Relaxed structures: Fm-3m LiF(100) on P42/mnm GeO2(100)

3 cells of LiF(100) on 2 of GeO2(100), with [011] along [001]; the film is strained by +4.6% and +2.5% in the plane and −1.9% along its normal. The learned potential PET-MAD placed the film on the substrate, for up to three pairs of terminations. DFT then relaxed up to 6 Å on each side of the interface, with the rest of the substrate held and the rest of the film rigid, and the same atoms of each slab alone.

The interface (27 F, 16 Ge, 27 Li and 32 O atoms), relaxed in r2SCAN+rVV10:
102
Lattice="2.8753 0 0 0 8.7991 0 0 0 48" pbc="T T F"
O 2.874 1.603 6.59
O 2.874 6.002 6.59
Ge 1.437 2.125 7.562
Ge 1.437 6.524 7.562
O 0 3.203 8.333
O 0 7.603 8.333
O 1.438 0.923 8.947
O 1.438 5.323 8.947
Ge 0 0.002 9.761
Ge 0 4.402 9.761
O 1.438 3.545 10.605
O 1.438 7.944 10.605
O 0 1.345 11.113
O 0 5.744 11.113
Ge 1.438 2.2 11.964
Ge 1.438 6.599 11.964
O 0 3.055 12.819
O 0 7.455 12.819
O 1.438 0.856 13.308
O 1.438 5.255 13.308
Ge 0 0 14.164
Ge 0 4.4 14.164
O 1.438 3.544 15.019
O 1.438 7.943 15.019
O 0 1.344 15.508
O 0 5.744 15.508
Ge 1.438 2.2 16.363
Ge 1.438 6.599 16.363
O 0 3.055 17.219
O 0 7.455 17.219
O 1.438 0.856 17.707
O 1.438 5.255 17.707
Ge 0 0 18.563
Ge 0 4.4 18.563
O 1.438 3.534 19.431
O 1.438 7.952 19.394
O 0.001 1.338 19.912
O 0.001 5.75 19.905
Ge 1.438 6.646 20.747
Ge 1.438 2.148 20.776
O 0.001 3.067 21.616
O 0 7.511 21.567
O 1.438 5.369 22.127
O 1.437 0.907 22.158
Ge 0 4.365 22.872
Ge 2.875 8.742 23.033
O 1.437 7.927 23.839
O 1.437 3.874 23.912
F 2.875 1.246 24.378
Li 1.437 2.261 25.119
Li 1.436 7.101 25.543
F 2.874 5.953 25.735
Li 1.436 4.52 25.892
F 2.874 3.212 26.012
F 1.436 7.625 27.52
Li 2.874 6.046 27.717
Li 2.873 0.261 27.8
F 1.435 1.601 27.809
Li 2.871 3.042 27.799
F 1.436 4.688 27.819
F 2.873 0.176 29.709
Li 1.435 1.675 29.723
F 2.873 3.139 29.723
Li 1.435 4.622 29.701
F 2.873 6.139 29.684
Li 1.435 7.545 29.703
Li 2.873 0.217 31.655
F 1.435 1.683 31.655
Li 2.873 3.15 31.655
F 1.435 4.616 31.655
Li 2.873 6.083 31.655
F 1.435 7.549 31.655
F 2.873 0.217 33.6
Li 1.435 1.683 33.6
F 2.873 3.15 33.6
Li 1.435 4.616 33.6
F 2.873 6.083 33.6
Li 1.435 7.549 33.6
Li 2.873 0.217 35.544
F 1.435 1.683 35.544
Li 2.873 3.15 35.544
F 1.435 4.616 35.544
Li 2.873 6.083 35.544
F 1.435 7.549 35.544
F 2.873 0.217 37.489
Li 1.435 1.683 37.489
F 2.873 3.15 37.489
Li 1.435 4.616 37.489
F 2.873 6.083 37.489
Li 1.435 7.549 37.489
Li 0.009 0.223 39.448
F 1.435 1.681 39.437
Li 0.009 3.156 39.448
F 1.435 4.614 39.437
Li 0.009 6.089 39.448
F 1.435 7.547 39.437
Li 1.437 1.683 41.348
Li 1.437 4.616 41.348
Li 1.437 7.549 41.348
F 0.001 0.215 41.426
F 0.001 3.148 41.426
F 0.001 6.081 41.426

The strained slab of Fm-3m LiF(100) alone (27 F and 27 Li atoms), relaxed in r2SCAN+rVV10:
54
Lattice="2.8753 0 0 0 8.7991 0 0 0 28.8" pbc="T T F"
F 2.874 0.219 6.589
Li 1.431 1.687 6.648
F 2.874 3.152 6.589
Li 1.436 4.619 6.648
F 2.874 6.085 6.588
Li 1.426 7.552 6.648
Li 2.868 0.22 8.549
Li 2.871 6.086 8.549
F 1.435 1.686 8.562
Li 2.869 3.153 8.55
F 1.437 4.619 8.562
F 1.435 7.551 8.562
F 2.872 0.22 10.508
Li 1.429 1.686 10.509
F 2.873 3.153 10.508
Li 1.435 4.619 10.508
F 2.873 6.086 10.508
Li 1.431 7.552 10.508
Li 2.871 0.221 12.458
F 1.433 1.687 12.458
Li 2.871 3.154 12.458
F 1.433 4.62 12.458
Li 2.871 6.087 12.458
F 1.433 7.553 12.458
F 2.871 0.221 14.402
Li 1.433 1.687 14.402
F 2.871 3.154 14.402
Li 1.433 4.62 14.402
F 2.871 6.087 14.402
Li 1.433 7.553 14.402
Li 2.871 0.221 16.347
F 1.433 1.687 16.347
Li 2.871 3.154 16.347
F 1.433 4.62 16.347
Li 2.871 6.087 16.347
F 1.433 7.553 16.347
F 2.871 0.221 18.292
Li 1.433 1.687 18.292
F 2.871 3.154 18.292
Li 1.433 4.62 18.292
F 2.871 6.087 18.292
Li 1.433 7.553 18.292
F 1.434 1.685 20.239
F 1.434 4.618 20.239
F 1.434 7.551 20.239
Li 0.007 0.227 20.25
Li 0.007 3.16 20.25
Li 0.007 6.093 20.25
F 2.875 0.219 22.229
Li 1.435 1.687 22.151
F 2.875 3.152 22.229
Li 1.435 4.62 22.151
F 2.875 6.085 22.229
Li 1.435 7.553 22.151
